Relaxed structures from a DFT study of the aqueous equilibrium [Fe(C2HO4)(H2O)5]²⁺ ⇌ [Fe(C2O4)(H2O)4]⁺ + H2O + H⁺; ligand, in any protonation state: oxalate

They can include metastable forms and fragments. Learned potentials proposed many of the starting structures.

A dissolved species (2 C, 1 Fe, 11 H and 9 O atoms, charge +2, sextet), relaxed in B3LYP-D4 in a continuum of water:
23
pbc="F F F"
Fe -0.075 -0.158 -0.747
O 0.184 1.566 2.405
C 0.981 0.713 2.749
O 1.378 0.52 3.985
C 1.659 -0.28 1.758
O 1.331 -0.11 0.52
O 2.447 -1.109 2.172
O 0.528 -1.973 -1.512
O 1.017 0.812 -2.21
O -1.654 -0.226 -2.114
O -1.338 -1.193 0.539
O -0.775 1.629 -0.073
H 0.943 1.156 4.588
H 1.471 -2.204 -1.453
H 0.221 -2.231 -2.399
H 1.133 0.356 -3.063
H 0.762 1.729 -2.414
H -2.556 -0.264 -1.75
H -1.662 0.454 -2.81
H -1.658 -2.06 0.232
H -2.116 -0.711 0.87
H -1.723 1.829 -0.15
H -0.497 1.752 0.876

A dissolved species (2 C, 1 Fe, 9 H and 8 O atoms, charge +2, sextet), relaxed in B3LYP-D4 in a continuum of water:
20
pbc="F F F"
Fe 0.405 -0.185 0.14
O -0.933 0.445 1.407
C -2.088 0.856 0.99
O -3.013 1.262 1.661
C -2.171 0.766 -0.556
O -1.188 0.332 -1.164
O -3.273 1.156 -1.097
O 1.381 -0.711 -1.58
O 1.906 -0.668 1.419
O 1.208 1.698 -0.009
O -0.266 -2.113 0.293
H -3.255 1.073 -2.074
H 2.353 -0.756 -1.558
H 1.133 -0.278 -2.417
H 2.707 -0.118 1.482
H 2.163 -1.595 1.565
H 1.155 2.278 0.771
H 2.103 1.796 -0.38
H 0.298 -2.831 -0.045
H -0.625 -2.407 1.149

A dissolved species (2 C, 1 Fe, 9 H and 8 O atoms, charge +2, sextet), relaxed in B3LYP-D4 in a continuum of water:
20
pbc="F F F"
Fe -0.377 -0.261 -0.084
O -0.367 1.133 1.274
C 0.722 1.786 1.535
O 0.876 2.665 2.356
C 1.879 1.293 0.629
O 1.639 0.392 -0.179
O 3.021 1.869 0.789
O -2.306 -0.884 0.048
O 0.106 -1.69 1.306
O -0.96 1.086 -1.515
O 0.191 -1.564 -1.553
H 3.704 1.509 0.183
H -2.519 -1.766 0.402
H -2.95 -0.676 -0.652
H -0.235 -1.586 2.212
H 0.008 -2.629 1.067
H -1.479 1.857 -1.227
H -1.362 0.759 -2.34
H 0.917 -1.319 -2.155
H -0.506 -1.974 -2.097

A dissolved species (2 C, 1 Fe, 11 H and 9 O atoms, charge +2, sextet), relaxed in B3LYP-D4 in a continuum of water:
23
pbc="F F F"
Fe 0.507 -0.353 0.342
O -3.856 1.714 -2.013
C -2.685 1.42 -1.963
O -1.823 1.732 -2.915
C -2.085 0.64 -0.76
O -0.816 0.444 -0.856
O -2.82 0.277 0.152
O 0.516 -2.142 -0.679
O 1.968 0.366 -0.899
O -0.981 -1.032 1.545
O 1.932 -1.182 1.592
O 0.651 1.353 1.5
H -0.931 1.401 -2.68
H 0.293 -2.947 -0.179
H 1.304 -2.348 -1.212
H 2.878 0.444 -0.563
H 1.783 1.163 -1.427
H -0.889 -0.937 2.51
H -1.846 -0.623 1.264
H 2.533 -0.59 2.077
H 2.462 -1.93 1.266
H 1.485 1.853 1.454
H 0.421 1.277 2.443

A dissolved species (2 C, 1 Fe, 9 H and 8 O atoms, charge +2, sextet), relaxed in B3LYP-D4 in a continuum of water:
20
pbc="F F F"
Fe 0.453 0.139 -0.114
O -0.84 -1.262 0.818
C -2.023 -1.068 0.531
O -2.977 -1.796 1.002
C -2.355 0.098 -0.436
O -1.284 0.717 -0.804
O -3.505 0.327 -0.755
O 1.648 1.511 -1.012
O 1.928 -0.855 0.893
O 0.769 -1.105 -1.706
O 0.275 1.429 1.473
H -3.85 -1.498 0.666
H 2.054 2.23 -0.495
H 2.273 1.254 -1.713
H 1.708 -1.321 1.72
H 2.777 -0.4 1.038
H 0.417 -0.848 -2.576
H 1.666 -1.456 -1.849
H 1.072 1.642 1.99
H -0.207 2.263 1.328

A dissolved species (2 C, 1 Fe, 11 H and 9 O atoms, charge +2, sextet), relaxed in B3LYP-D4 in a continuum of water:
23
pbc="F F F"
Fe -0.291 0.616 -0.17
O 1.414 -4.423 0.598
C 1.562 -3.228 0.508
O 2.731 -2.632 0.667
C 0.374 -2.275 0.193
O 0.71 -1.033 0.142
O -0.747 -2.743 0.023
O -1.296 2.391 -0.519
O -1.98 -0.456 -0.539
O 1.432 1.644 0.221
O -0.871 0.806 1.803
O 0.128 0.604 -2.189
H 2.632 -1.664 0.555
H -1.446 3.007 0.219
H -1.053 2.925 -1.296
H -1.812 -1.418 -0.335
H -2.813 -0.188 -0.115
H 1.387 2.592 0.44
H 2.102 1.24 0.801
H -1.827 0.781 1.989
H -0.506 1.554 2.31
H 0.799 1.236 -2.504
H -0.627 0.666 -2.801

A dissolved species (2 C, 1 Fe, 11 H and 9 O atoms, charge +2, sextet), relaxed in B3LYP-D4 in a continuum of water:
23
pbc="F F F"
Fe 0.062 -0.037 0.694
O -0.272 0.228 -1.212
C 0.49 0.222 -2.25
O 1.713 0.146 -2.266
C -0.288 0.323 -3.593
O -1.602 0.403 -3.475
O 0.278 0.325 -4.66
O 2.064 0.071 0.363
O -1.96 -0.122 0.996
O 0.1 -2.093 0.491
O 0.059 1.981 1.116
O 0.4 -0.363 2.709
H -1.856 0.384 -2.529
H 2.651 -0.574 0.794
H 2.242 0.062 -0.618
H -2.318 0.064 1.882
H -2.553 0.296 0.347
H 0.914 -2.556 0.756
H -0.644 -2.589 0.875
H 0.885 2.365 1.461
H -0.665 2.321 1.671
H 0.189 0.346 3.341
H 0.109 -1.202 3.106

A dissolved species with 12 outer waters (2 C, 1 Fe, 35 H and 21 O atoms, charge +2, sextet), relaxed in B3LYP-D4 in a continuum of water:
59
pbc="F F F"
Fe 0.578 -0.138 0.028
O 0.978 0.588 3.671
C 1.622 -0.451 3.728
O 2.027 -1.022 4.825
C 2.019 -1.234 2.444
O 1.982 -0.548 1.365
O 2.33 -2.42 2.542
O 1.327 -1.598 -1.153
O 1.736 1.19 -1.026
O -0.893 0.305 -1.32
O -0.703 -1.398 0.998
O 0.009 1.389 1.278
H 1.759 -0.492 5.661
H 1.594 -2.46 -0.726
H 0.936 -1.779 -2.054
H 1.669 1.01 -2.01
H 1.497 2.151 -0.905
H -1.755 -0.192 -1.316
H -1.115 1.27 -1.438
H -0.792 -2.343 0.652
H -1.617 -1.051 1.179
H -0.932 1.713 1.284
H 0.294 1.188 2.204
O 1.937 -3.804 0.192
H 2.673 -4.378 -0.069
H 2.192 -3.39 1.053
O 2.306 5.357 -2.592
H 1.731 5.662 -3.312
H 3.034 4.898 -3.039
O -3.24 -1.002 -1.299
H -3.954 -0.559 -1.781
H -3.428 -0.87 -0.338
O 0.226 -1.935 -3.539
H -0.609 -2.379 -3.239
H 0.673 -2.572 -4.117
O 1.008 3.761 -0.823
H 1.484 4.355 -1.461
H 1.105 4.171 0.051
O -0.861 -3.855 0.101
H 0.099 -4.046 0.044
H -1.172 -3.728 -0.824
O -3.168 -0.376 1.328
H -3.057 0.605 1.295
H -3.731 -0.572 2.091
O -2.509 2.256 1.016
H -2.334 2.609 0.11
H -2.817 3.003 1.55
O -1.91 -3.125 -2.368
H -2.488 -3.733 -2.853
H -2.496 -2.414 -2.011
O 1.367 0.674 -3.617
H 2.165 0.583 -4.16
H 0.922 -0.199 -3.666
O -1.491 2.898 -1.425
H -0.618 3.335 -1.255
H -1.861 3.309 -2.22
O 1.383 0.211 7.002
H 0.74 0.925 6.855
H 2.15 0.646 7.409

A dissolved species with 12 outer waters (2 C, 1 Fe, 33 H and 20 O atoms, charge +2, sextet), relaxed in B3LYP-D4 in a continuum of water:
56
pbc="F F F"
Fe -0.343 0.064 0.855
O -1.629 0.516 2.346
C -2.782 1.008 2.052
O -3.655 1.367 2.827
C -2.973 1.108 0.516
O -2.046 0.684 -0.188
O -4.05 1.615 0.047
O 0.38 -0.091 -0.998
O 1.236 -0.498 1.955
O 0.329 2.017 0.928
O -1.026 -1.859 0.81
H -3.987 1.639 -1.012
H 1.195 -0.615 -1.238
H -0.053 0.369 -1.776
H 2.142 -0.292 1.58
H 1.263 -1.454 2.287
H 0.209 2.458 1.822
H 1.259 2.192 0.62
H -0.34 -2.502 0.453
H -1.292 -2.21 1.702
O 2.811 2.516 0.008
H 2.808 2.68 -0.95
H 3.239 3.294 0.399
O 2.549 -1.565 -1.208
H 3.09 -1.666 -2.005
H 3.097 -1.067 -0.553
O -0.834 3.514 -1.177
H -0.481 3.05 -0.387
H -0.198 4.223 -1.354
O 1.273 -3 2.743
H 1.231 -3.366 1.83
H 0.354 -3.081 3.075
O -0.969 1.328 -2.813
H -0.848 2.19 -2.341
H -0.62 1.457 -3.726
O -0.007 1.574 -5.391
H 0.62 2.306 -5.509
H -0.714 1.757 -6.031
O -0.164 3.08 3.295
H 0.606 3.191 3.875
H -0.686 2.371 3.707
O 0.35 -5.735 -1.377
H -0.142 -5.558 -2.195
H 1.128 -6.239 -1.666
O 3.559 0.009 0.771
H 4.398 -0.05 1.252
H 3.457 0.951 0.49
O -1.511 -2.825 3.281
H -2.12 -3.574 3.387
H -1.81 -2.158 3.92
O -3.758 1.593 -2.458
H -2.792 1.468 -2.637
H -4.001 2.426 -2.893
O 0.929 -3.454 0.033
H 0.753 -4.261 -0.507
H 1.561 -2.896 -0.474

A dissolved species (2 C, 1 Fe, 11 H and 9 O atoms, charge +2, sextet), relaxed in B3LYP-D4 in a continuum of water:
23
pbc="F F F"
Fe 0.116 -0.466 -0.607
O -1.383 2.189 3.413
C -0.914 1.281 2.591
O 0.032 0.574 2.88
C -1.684 1.201 1.236
O -1.296 0.293 0.416
O -2.608 1.981 1.064
O 1.069 -1.07 1.078
O 1.645 -1.312 -1.745
O 1.225 1.286 -0.628
O -0.849 -2.284 -0.774
O -0.751 0.114 -2.382
H 2.059 1.284 -0.124
H -1.041 -2.611 -1.671
H 2.039 -1.136 1.08
H -0.19 0.216 -3.17
H 1.765 -2.276 -1.693
H -1.356 0.876 -2.356
H 0.781 -0.514 1.854
H 2.53 -0.915 -1.677
H -0.473 -3.033 -0.277
H -2.141 2.651 2.993
H 1.426 1.672 -1.498

A dissolved species (2 C, 1 Fe, 11 H and 9 O atoms, charge +2, sextet), relaxed in B3LYP-D4 in a continuum of water:
23
pbc="F F F"
Fe 0.041 -0.467 -0.644
O -1.436 2.352 3.271
C -0.955 1.405 2.5
O -0.079 0.626 2.826
C -1.638 1.392 1.101
O -1.319 0.382 0.362
O -2.417 2.275 0.793
O 0.959 -1.08 1.063
O 1.541 -1.416 -1.746
O 1.24 1.23 -0.697
O -1.004 -2.245 -0.773
O -0.771 0.112 -2.444
H 2.039 1.216 -0.141
H -0.655 -2.996 -0.26
H 1.926 -1.18 1.078
H -0.204 0.126 -3.235
H 1.604 -2.384 -1.664
H -1.311 0.922 -2.46
H 0.681 -0.505 1.826
H 2.446 -1.07 -1.66
H -1.207 -2.583 -1.663
H -0.995 2.342 4.145
H 1.515 1.547 -1.575

A dissolved species (2 C, 1 Fe, 11 H and 9 O atoms, charge +2, sextet), relaxed in B3LYP-D4 in a continuum of water:
23
pbc="F F F"
Fe 0.334 -0.075 -0.689
O -2.149 1.34 3.404
C -1.196 1.028 2.558
O -0.18 0.426 2.852
C -1.514 1.521 1.115
O -0.579 1.289 0.253
O -2.562 2.094 0.884
O 1.464 -0.479 0.955
O 1.327 -1.612 -1.703
O 1.781 1.203 -1.421
O -1.055 -1.52 -0.138
O -0.761 0.211 -2.41
H 2.656 1.173 -0.996
H -0.746 -2.22 0.464
H 0.97 -0.2 1.772
H -1.126 1.097 -2.581
H 1.18 -2.521 -1.387
H -0.408 -0.124 -3.252
H 1.807 -1.379 1.089
H 2.286 -1.513 -1.83
H -1.532 -1.965 -0.86
H -1.931 1.019 4.303
H 1.934 1.206 -2.382

A dissolved species (2 C, 1 Fe, 7 H and 7 O atoms, charge +2, sextet), relaxed in B3LYP-D4 in a continuum of water:
17
pbc="F F F"
Fe -0.21 -0.451 -0.278
O 0.488 1.505 0.332
C 0.67 1.674 1.663
O 1.056 2.676 2.182
C 0.295 0.36 2.401
O 0.378 0.281 3.602
O -0.096 -0.592 1.591
O -1.743 0.453 -1.116
O -0.895 -2.257 -0.706
O 1.473 -0.626 -1.284
H -1.038 -2.566 -1.619
H -1.79 1.42 -1.233
H 2.107 0.107 -1.387
H -0.696 -3.03 -0.145
H -2.307 0.023 -1.785
H 0.706 2.291 -0.214
H 1.602 -1.269 -2.006

A dissolved species (2 C, 1 Fe, 7 H and 7 O atoms, charge +2, sextet), relaxed in B3LYP-D4 in a continuum of water:
17
pbc="F F F"
Fe -0.159 -0.469 -0.282
O 0.587 1.463 0.343
C 0.705 1.642 1.68
O 1.113 2.63 2.208
C 0.223 0.359 2.412
O 0.226 0.297 3.616
O -0.161 -0.588 1.592
O -1.666 0.484 -1.116
O -0.791 -2.286 -0.758
O 1.532 -0.686 -1.268
H -1.414 -2.771 -0.184
H -1.711 1.455 -1.18
H 2.172 0.039 -1.386
H -0.959 -2.55 -1.682
H -2.222 0.09 -1.814
H 0.873 2.23 -0.199
H 1.651 -1.339 -1.982

A dissolved species (2 C, 1 Fe, 11 H and 9 O atoms, charge +2, sextet), relaxed in B3LYP-D4 in a continuum of water:
23
pbc="F F F"
Fe 0.394 -0.035 -0.704
O -0.887 -0.564 0.665
C -1.058 -0.248 1.892
O -0.353 0.503 2.569
C -2.295 -0.901 2.567
O -3.034 -1.661 1.987
O -2.465 -0.55 3.829
O 1.756 0.519 -2.164
O 1.47 0.966 0.703
O -0.695 -1.045 -2.11
O -0.638 1.69 -1.187
O 1.561 -1.715 -0.429
H -1.758 0.071 4.101
H 2.67 0.191 -2.087
H 1.811 1.46 -2.407
H 1.829 1.847 0.499
H 0.955 1.014 1.555
H -1.653 -1.148 -1.971
H -0.558 -0.839 -3.052
H -0.26 2.534 -0.885
H -0.898 1.814 -2.117
H 2.457 -1.578 -0.073
H 1.647 -2.326 -1.182

A dissolved species (2 C, 1 Fe, 9 H and 8 O atoms, charge +2, sextet), relaxed in B3LYP-D4 in a continuum of water:
20
pbc="F F F"
Fe -0.131 -0.467 0.045
O -0.417 1.409 -0.904
C 0.252 2.302 -0.38
O 0.231 3.52 -0.802
C 1.145 1.929 0.832
O 1.823 2.774 1.383
O 1.04 0.675 1.119
O 0.167 -2.24 0.987
O 1.422 -0.928 -1.209
O -1.705 -0.125 1.309
O -1.452 -1.172 -1.343
H 0.823 4.092 -0.267
H -0.544 -2.648 1.513
H 0.675 -2.953 0.56
H 1.336 -1.705 -1.79
H 2.321 -0.946 -0.837
H -2.474 -0.722 1.267
H -1.513 0.032 2.251
H -1.552 -0.703 -2.191
H -1.446 -2.126 -1.542

A dissolved species (2 C, 1 Fe, 11 H and 9 O atoms, charge +2, sextet), relaxed in B3LYP-D4 in a continuum of water:
23
pbc="F F F"
Fe 0.493 -0.334 -0.373
O -3.649 2.354 1.746
C -2.843 1.456 1.71
O -2.772 0.515 2.635
C -1.805 1.33 0.56
O -1.031 0.306 0.671
O -1.79 2.171 -0.332
O 0.152 1.101 -1.768
O 1.826 0.924 0.586
O -0.655 -1.652 -1.463
O 2.118 -1.02 -1.459
O 0.815 -1.764 1.054
H 2.064 -1.896 -1.879
H -0.524 -2.603 -1.304
H 0.509 -1.598 1.963
H 2.244 1.62 0.049
H -0.551 1.726 -1.434
H 3.006 -0.942 -1.069
H 1.691 -2.184 1.113
H 2.535 0.51 1.11
H 0.901 1.624 -2.105
H -2.054 -0.116 2.418
H -0.68 -1.527 -2.429

A dissolved species (2 C, 1 Fe, 11 H and 9 O atoms, charge +2, sextet), relaxed in B3LYP-D4 in a continuum of water:
23
pbc="F F F"
Fe 0.622 -0.245 -0.212
O -3.881 1.525 2.124
C -2.993 1.572 1.307
O -2.933 2.493 0.362
C -1.829 0.542 1.301
O -0.977 0.73 0.354
O -1.799 -0.336 2.157
O 0.522 -1.394 1.461
O -0.465 -1.671 -1.238
O 0.695 0.921 -1.887
O 2.317 -1.269 -0.818
O 1.894 1.045 0.773
H -2.138 2.353 -0.194
H 0.659 -2.354 1.382
H -0.35 -1.232 1.919
H -0.371 -1.699 -2.207
H -0.403 -2.59 -0.922
H -0.125 1.327 -2.221
H 1.207 0.618 -2.657
H 2.264 -1.841 -1.604
H 3.165 -0.793 -0.864
H 2.443 1.641 0.235
H 2.476 0.657 1.45

A dissolved species with 12 outer waters (2 C, 1 Fe, 35 H and 21 O atoms, charge +2, sextet), relaxed in B3LYP-D4 in a continuum of water:
59
pbc="F F F"
Fe -1.029 0.709 0.095
O -2.024 3.98 3.766
C -1.742 2.871 3.117
O -0.854 2.123 3.477
C -2.656 2.618 1.876
O -2.434 1.558 1.208
O -3.535 3.452 1.669
O -0.117 0.119 1.851
O 0.376 -0.326 -0.958
O 0.122 2.375 0.043
O -2.155 -1.014 0.021
O -1.944 1.343 -1.614
H 1.088 2.276 0.338
H -2.121 -1.457 -0.876
H 0.881 -0.038 1.891
H -1.329 1.39 -2.405
H 0.483 -1.298 -0.741
H -2.765 0.851 -1.906
H -0.343 0.783 2.55
H 1.283 0.029 -1.155
H -1.863 -1.686 0.689
H -2.776 4.424 3.314
H 0.139 2.94 -0.773
O -0.711 -4.447 -2.113
H -1.188 -5.205 -1.74
H -0.254 -4.795 -2.895
O -4.053 -0.074 -2.419
H -4.398 0.193 -3.285
H -3.585 -0.918 -2.577
O 0.709 -2.884 -0.289
H 0.276 -3.491 -0.931
H 0.175 -2.938 0.534
O -0.228 1.632 -3.612
H 0.134 2.466 -3.237
H 0.486 0.982 -3.519
O -0.95 -2.534 1.902
H -0.636 -1.68 2.265
H -1.321 -3.038 2.642
O 3.253 -1.966 0.062
H 3.959 -2.625 0.127
H 2.415 -2.464 -0.1
O 2.451 -0.268 2.075
H 2.815 -0.932 1.443
H 2.673 -0.574 2.987
O 2.945 0.307 -1.422
H 3.281 0.304 -2.331
H 3.25 -0.536 -1.007
O 2.637 2.089 0.676
H 2.648 1.355 1.333
H 2.912 1.633 -0.149
O 0.367 3.916 -2.171
H -0.302 4.608 -2.3
H 1.219 4.38 -2.182
O -2.049 -2.054 -2.432
H -1.657 -2.958 -2.379
H -1.372 -1.518 -2.876
O 2.939 -1.023 4.66
H 3.877 -1.057 4.909
H 2.599 -1.906 4.874

A dissolved species with 12 outer waters (2 C, 1 Fe, 33 H and 20 O atoms, charge +2, sextet), relaxed in B3LYP-D4 in a continuum of water:
56
pbc="F F F"
Fe -0.022 -0.474 0.334
O 3.862 -0.478 1.62
C 2.604 -0.441 1.429
O 2.008 -1.006 0.494
C 1.748 0.389 2.424
O 0.511 0.446 2.064
O 2.252 0.912 3.405
O -0.155 -1.594 -1.348
O -0.552 -2.102 1.441
O -1.893 0.17 0.235
O 0.68 1.148 -0.678
H 4.386 -0.973 0.807
H 0.605 -2.22 -1.59
H -0.423 -1.084 -2.166
H -1.022 -1.9 2.309
H -1.119 -2.74 0.927
H -2.182 0.758 -0.519
H -2.529 0.233 1.014
H 0.188 2.014 -0.679
H 1.128 1.03 -1.56
O -0.695 2.985 2.195
H -0.093 3.562 2.691
H -0.283 2.093 2.228
O -2.358 1.722 -1.855
H -3.248 2.024 -2.09
H -1.88 2.506 -1.493
O 5.04 -1.568 -0.262
H 4.541 -1.403 -1.108
H 5.921 -1.179 -0.388
O 1.763 0.673 -3.061
H 2.061 1.438 -3.579
H 0.885 0.417 -3.431
O 1.769 -3.213 -2.006
H 2.062 -3.735 -1.243
H 2.52 -2.603 -2.212
O 3.624 -1.288 -2.552
H 2.998 -0.55 -2.758
H 4.158 -1.412 -3.352
O -1.807 -1.435 3.646
H -2.298 -2.152 4.075
H -2.493 -0.831 3.272
O -1.879 -3.628 -0.319
H -1.504 -3.005 -0.973
H -2.838 -3.492 -0.359
O -0.72 3.417 -0.497
H -0.753 3.398 0.493
H -0.283 4.246 -0.744
O -0.86 -0.039 -3.388
H -1.361 -0.393 -4.139
H -1.44 0.632 -2.955
O -3.467 0.295 2.318
H -4.394 0.054 2.168
H -3.47 1.223 2.687
O -3.208 2.778 3.276
H -3.781 3.435 2.851
H -2.306 2.94 2.904

A dissolved species (2 C, 1 Fe, 8 H and 8 O atoms, charge +1, sextet), relaxed in B3LYP-D4 in a continuum of water:
19
pbc="F F F"
Fe 0.073 0.265 -0.046
O -1.486 -0.916 -0.01
C -1.324 -2.082 0.543
O -2.178 -2.945 0.651
C 0.13 -2.294 1.085
O 0.895 -1.267 0.88
O 0.455 -3.334 1.633
O -0.834 1.854 -1.048
O -0.499 1.222 1.713
O 0.599 -0.369 -1.963
O 1.868 1.303 0.089
H -1.128 1.705 -1.963
H -1.547 2.339 -0.597
H -0.27 2.163 1.81
H -1.436 1.137 1.96
H 1.525 -0.225 -2.226
H 0.397 -1.301 -2.161
H 2.681 0.792 0.249
H 2.079 1.957 -0.6

A dissolved species (2 C, 1 Fe, 10 H and 9 O atoms, charge +1, sextet), relaxed in B3LYP-D4 in a continuum of water:
22
pbc="F F F"
Fe -0.117 0.943 -0.173
O -2.243 -3.051 -1.593
C -1.394 -3.211 -0.747
O -1.085 -4.399 -0.255
C -0.565 -2.046 -0.135
O -0.843 -0.892 -0.581
O 0.279 -2.348 0.721
O 1.437 0.621 -1.577
O 1.204 0.084 1.271
O 0.823 2.753 0.457
O -1.41 1.077 1.495
O -1.206 1.849 -1.337
H -0.377 -4.291 0.416
H 2.334 0.5 -1.222
H 1.511 1.291 -2.277
H 1.055 -0.899 1.226
H 2.155 0.231 1.139
H 1.636 2.667 0.983
H 1.031 3.383 -0.254
H -0.98 1.106 2.366
H -2.042 1.816 1.478
H -1.201 2.817 -1.398

A dissolved species (2 C, 1 Fe, 8 H and 8 O atoms, charge +1, sextet), relaxed in B3LYP-D4 in a continuum of water:
19
pbc="F F F"
Fe 0.039 -0.148 0.104
O 1.147 0.998 -1.061
C 0.641 2.147 -1.381
O 1.166 2.991 -2.089
C -0.775 2.381 -0.755
O -1.399 3.409 -0.95
O -1.173 1.376 -0.031
O -0.899 -1.115 -1.488
O -1.16 -1.334 1.333
O 1.553 -1.57 0.036
O 0.882 0.558 1.87
H -0.904 -2.088 -1.48
H -1.813 -0.836 -1.672
H -0.85 -1.539 2.232
H -1.544 -2.15 0.971
H 2.145 -1.568 -0.736
H 1.319 -2.498 0.209
H 1.324 -0.096 2.439
H 0.303 1.083 2.45

A dissolved species (2 C, 1 Fe, 8 H and 8 O atoms, charge +1, sextet), relaxed in B3LYP-D4 in a continuum of water:
19
pbc="F F F"
Fe -0.033 -0.001 -0.182
O 1.121 0.743 1.206
C 1.165 0.104 2.338
O 1.827 0.421 3.31
C 0.252 -1.168 2.346
O 0.172 -1.884 3.331
O -0.372 -1.345 1.223
O -1.33 -1.055 -1.42
O 0.366 1.442 -1.631
O 1.531 -1.074 -1.044
O -1.623 1.219 0.385
H -2.028 -1.585 -0.996
H -1.75 -0.576 -2.155
H -0.33 2.069 -1.891
H 0.847 1.194 -2.439
H 1.438 -1.307 -1.984
H 2.422 -0.695 -0.94
H -2.284 1.445 -0.293
H -1.392 2.051 0.834

A dissolved species (2 C, 1 Fe, 10 H and 9 O atoms, charge +1, sextet), relaxed in B3LYP-D4 in a continuum of water:
22
pbc="F F F"
Fe -0.06 -0.141 0.038
O -0.577 1.19 -1.418
C 0.268 2.099 -1.77
O 0.073 2.971 -2.607
C 1.616 1.985 -1.008
O 1.624 1.014 -0.16
O 2.543 2.756 -1.223
O 1.219 -0.516 1.821
O -1.033 1.228 1.28
O -1.076 -1.616 1.319
O -1.582 -1.085 -1.209
O 1.065 -1.621 -0.906
H 2.007 0.04 1.694
H 1.553 -1.425 1.902
H -1.514 0.894 2.056
H -1.618 1.864 0.835
H -0.784 -1.592 2.246
H -2.044 -1.541 1.357
H -2.081 -0.45 -1.748
H -2.199 -1.781 -0.933
H 1.955 -1.782 -0.549
H 0.645 -2.491 -1.017

A dissolved species (2 C, 1 Fe, 10 H and 9 O atoms, charge +1, sextet), relaxed in B3LYP-D4 in a continuum of water:
22
pbc="F F F"
Fe -0.045 -0.062 0.129
O -0.537 1.8 -0.536
C 0.24 2.386 -1.382
O 0.048 3.484 -1.888
C 1.504 1.544 -1.714
O 1.52 0.411 -1.099
O 2.364 1.955 -2.483
O 1.412 0.037 1.63
O -1.133 0.937 1.732
O -1.083 -1.662 1.219
O -1.349 -0.614 -1.421
O 0.909 -1.986 -0.442
H 2.243 -0.433 1.441
H 1.137 -0.237 2.522
H -1.622 0.489 2.441
H -1.684 1.673 1.42
H -2.034 -1.513 1.358
H -1.023 -2.535 0.798
H -2.037 0.035 -1.647
H -1.788 -1.479 -1.356
H 1.301 -2.479 0.299
H 1.656 -1.751 -1.02

A dissolved species (2 C, 1 Fe, 10 H and 9 O atoms, charge +1, sextet), relaxed in B3LYP-D4 in a continuum of water:
22
pbc="F F F"
Fe -0.113 -0.055 -0.017
O 1.423 1.058 0.602
C 1.57 2.242 0.102
O 2.467 3.026 0.381
C 0.462 2.606 -0.931
O -0.403 1.666 -1.085
O 0.459 3.689 -1.506
O 1.416 -1.644 0.26
O -0.313 -0.408 2.114
O 0.603 -0.542 -1.976
O -2.086 0.67 0.534
O -1.313 -1.785 -0.388
H 1.18 -2.311 0.926
H 2.253 -1.256 0.567
H 0.519 -0.657 2.55
H -0.954 -1.095 2.362
H 0.747 -1.482 -2.172
H 0.083 -0.175 -2.711
H -2.705 0.061 0.972
H -2.569 1.056 -0.216
H -0.848 -2.576 -0.711
H -1.878 -2.088 0.343

A dissolved species (2 C, 1 Fe, 10 H and 9 O atoms, charge +1, sextet), relaxed in B3LYP-D4 in a continuum of water:
22
pbc="F F F"
Fe -0.054 -0.018 -0.076
O 1.285 -0.056 1.471
C 1.06 0.67 2.512
O 1.767 0.729 3.511
C -0.244 1.503 2.385
O -0.607 2.27 3.27
O -0.864 1.286 1.277
O -0.579 -1.914 0.583
O -0.479 -0.816 -2.177
O -2.184 0.063 -0.482
O 1.852 -0.732 -0.888
O 0.481 1.706 -1.095
H 2.47 -0.848 -0.146
H 0.779 1.631 -2.018
H -0.503 -1.788 -2.208
H -2.387 0.103 -1.432
H 0.151 -2.52 0.799
H -0.145 2.45 -1.059
H 1.84 -1.576 -1.368
H -2.605 0.832 -0.062
H -1.214 -2.418 0.045
H 0.18 -0.557 -2.842

A dissolved species (2 C, 1 Fe, 10 H and 9 O atoms, charge +1, sextet), relaxed in B3LYP-D4 in a continuum of water:
22
pbc="F F F"
Fe 0.151 0.537 0.788
O -0.898 0.443 -0.924
C -0.889 -0.362 -1.903
O -0.162 -1.353 -2.068
C -1.922 -0.051 -3.023
O -2.686 0.884 -2.983
O -1.889 -0.908 -4.031
O 1.427 0.421 2.504
O -0.73 1.999 1.465
O -1.148 -0.878 1.68
O 1.68 1.618 -0.182
O 1.3 -1.149 0.144
H 0.979 0.192 3.336
H 1.893 2.486 0.201
H 1.324 -1.916 0.739
H -0.45 2.41 2.299
H -1.614 -0.563 2.473
H 0.89 -1.453 -0.708
H -1.197 -1.581 -3.855
H 2.182 -0.188 2.434
H -0.768 -1.742 1.914
H 2.527 1.154 -0.298

A dissolved species with 12 outer waters (2 C, 1 Fe, 32 H and 20 O atoms, charge +1, sextet), relaxed in B3LYP-D4 in a continuum of water:
55
pbc="F F F"
Fe 0.068 -0.208 0.364
O -1.11 -1.817 0.718
C -0.544 -2.863 1.213
O -1.076 -3.957 1.378
C 0.951 -2.622 1.585
O 1.358 -1.444 1.296
O 1.634 -3.509 2.1
O -1.362 0.874 -0.61
O -0.588 0.673 2.099
O 0.524 -0.982 -1.511
O 1.648 1.015 0.23
H -1.186 1.091 -1.558
H -1.843 1.638 -0.18
H -0.407 1.652 2.132
H -1.581 0.586 2.236
H 1.492 -1.241 -1.602
H -0.032 -1.77 -1.794
H 2.568 0.662 0.367
H 1.643 2.008 0.101
O -0.892 -3.052 -2.345
H -1.25 -2.914 -3.234
H -1.649 -3.397 -1.807
O -3.818 -1.396 0.482
H -3.955 -0.935 -0.359
H -2.854 -1.599 0.501
O 0.332 3.748 -2.526
H 0.095 2.824 -2.772
H -0.507 4.234 -2.537
O -2.611 2.844 0.661
H -1.856 3.233 1.164
H -3.026 3.57 0.172
O -3.243 0.658 2.306
H -3.553 -0.054 1.7
H -3.292 1.475 1.768
O -0.354 1.125 -3.101
H 0.12 0.326 -2.78
H -0.82 0.861 -3.908
O -0.293 3.355 1.975
H -0.111 3.918 2.742
H 0.383 3.576 1.288
O 3.073 -1.617 -1.679
H 3.51 -1.091 -0.966
H 3.483 -1.323 -2.506
O 4.023 -0.198 0.483
H 4.876 0.26 0.449
H 4.116 -0.914 1.165
O 4.237 -2.311 2.213
H 4.415 -2.07 3.134
H 3.362 -2.761 2.234
O 1.447 3.611 -0.098
H 1.038 3.729 -1.001
H 2.252 4.151 -0.083
O -2.912 -4.1 -0.772
H -2.378 -4.162 0.05
H -3.545 -3.388 -0.575
